Relaxed structures: I-42d ZnGeAs2(110) on Pm-3m CsCl(110)

1 cell of ZnGeAs2(110) on 2 of CsCl(110), with [1-1-1] along [1-11]; the film is strained by +3.7% and +2.3% in the plane and −1.7% along its normal. The learned potential PET-MAD placed the film on the substrate, for up to three pairs of terminations. DFT then relaxed up to 6 Å on each side of the interface, with the rest of the substrate held and the rest of the film rigid, and the same atoms of each slab alone.

The interface (24 As, 14 Cl, 14 Cs, 12 Ge and 12 Zn atoms), relaxed in r2SCAN+rVV10:
76
Lattice="4.0925 5.7877 0 -4.0925 5.7877 0 0 0 56" pbc="T T F"
Cs -4.089 5.787 6.666
Cs 0.004 5.787 6.666
Cl -2.046 8.677 6.687
Cl 2.047 8.677 6.687
Cl -2.049 5.788 9.533
Cl 2.044 5.788 9.533
Cs 0.008 2.9 9.554
Cs 0.008 8.688 9.554
Cs 0 0 12.465
Cl -2.046 2.894 12.465
Cl 2.046 2.894 12.465
Cs 0 5.788 12.465
Cs 0 2.894 15.359
Cl -2.046 5.788 15.359
Cl 2.046 5.788 15.359
Cs 0 8.681 15.359
Cs 0 0 18.253
Cl -2.046 2.894 18.253
Cl 2.046 2.894 18.253
Cs 0 5.788 18.253
Cs 0.004 2.866 21.19
Cl -2.034 5.779 21.162
Cl 2.042 5.754 21.172
Cs -0.005 8.66 21.181
Cs 0.01 5.737 24.042
Cl 2.039 8.669 24.015
Cs 0.018 11.504 24.023
Cl -2.057 8.631 24.215
As 2.177 6.587 27.119
As -2.027 6.608 27.276
Ge -0.023 1.994 27.806
Zn 0.147 7.767 27.753
Zn 2.181 5.317 29.247
As 0.116 3.88 29.287
Ge -1.971 5.232 29.302
As 0.076 9.617 29.323
Zn 0.099 2.335 31.28
As -1.959 6.696 31.288
As 2.116 6.715 31.281
Ge 0.069 8.13 31.29
As 0.076 3.822 33.246
Zn -1.973 5.243 33.246
Ge 2.123 5.236 33.249
As 0.075 9.604 33.248
Ge 0.079 2.345 35.211
As -1.971 6.71 35.214
As 2.125 6.715 35.213
Zn 0.077 8.132 35.215
As 0.076 3.816 37.18
Ge -1.969 5.236 37.181
Zn 2.12 5.243 37.178
As 0.076 9.61 37.178
Zn 0.077 2.345 39.147
As -1.967 6.714 39.145
As 2.122 6.71 39.146
Ge 0.079 8.133 39.143
As 0.076 3.822 41.11
Zn -1.973 5.243 41.11
Ge 2.123 5.236 41.113
As 0.075 9.604 41.113
Ge 0.079 2.345 43.075
As -1.971 6.71 43.078
As 2.125 6.715 43.077
Zn 0.077 8.132 43.079
Ge -1.983 5.237 45.044
Zn 2.134 5.239 45.038
As 0.075 9.586 45.031
As 0.072 3.814 45.06
As -1.986 6.727 47.008
As 2.16 6.743 47.026
Ge 0.086 8.111 47.024
Zn 0.099 2.42 47.115
Ge 2.02 4.822 48.478
Zn -1.883 4.85 48.545
As 0.016 9.475 49.061
As 0.133 3.68 49.261

The strained slab of I-42d ZnGeAs2(110) alone (24 As, 12 Ge and 12 Zn atoms), relaxed in r2SCAN+rVV10:
48
Lattice="4.0925 5.7877 0 -4.0925 5.7877 0 0 0 35.84" pbc="T T F"
As 2.191 6.542 6.819
As -2.019 6.555 7.045
Ge -0.024 1.912 7.606
Zn 0.171 7.681 7.562
As 0.122 3.836 9.043
Zn 2.177 5.286 8.973
Ge -1.961 5.186 9.068
As 0.078 9.58 9.075
Zn 0.102 2.305 11.038
As -1.956 6.664 11.046
As 2.118 6.679 11.025
Ge 0.072 8.101 11.047
As 0.082 3.79 13.002
Zn -1.967 5.211 13.003
Ge 2.13 5.204 13.005
As 0.082 9.572 13.005
Ge 0.085 2.313 14.968
As -1.965 6.678 14.971
As 2.131 6.683 14.97
Zn 0.083 8.101 14.971
As 0.081 3.784 16.937
Ge -1.963 5.204 16.937
Zn 2.126 5.211 16.935
As 0.082 9.578 16.935
Zn 0.083 2.313 18.903
As -1.961 6.683 18.902
As 2.127 6.678 18.903
Ge 0.085 8.101 18.9
As 0.082 3.79 20.867
Zn -1.967 5.211 20.867
Ge 2.13 5.204 20.869
As 0.082 9.572 20.869
Ge 0.085 2.313 22.832
As -1.965 6.678 22.835
As 2.131 6.683 22.834
Zn 0.083 8.101 22.836
As 0.078 3.782 24.817
Ge -1.977 5.205 24.8
Zn 2.14 5.207 24.795
As 0.081 9.554 24.787
As -1.98 6.696 26.765
As 2.166 6.711 26.783
Ge 0.092 8.079 26.781
Zn 0.105 2.389 26.872
Ge 2.026 4.79 28.235
Zn -1.877 4.819 28.301
As 0.022 9.443 28.817
As 0.139 3.649 29.017
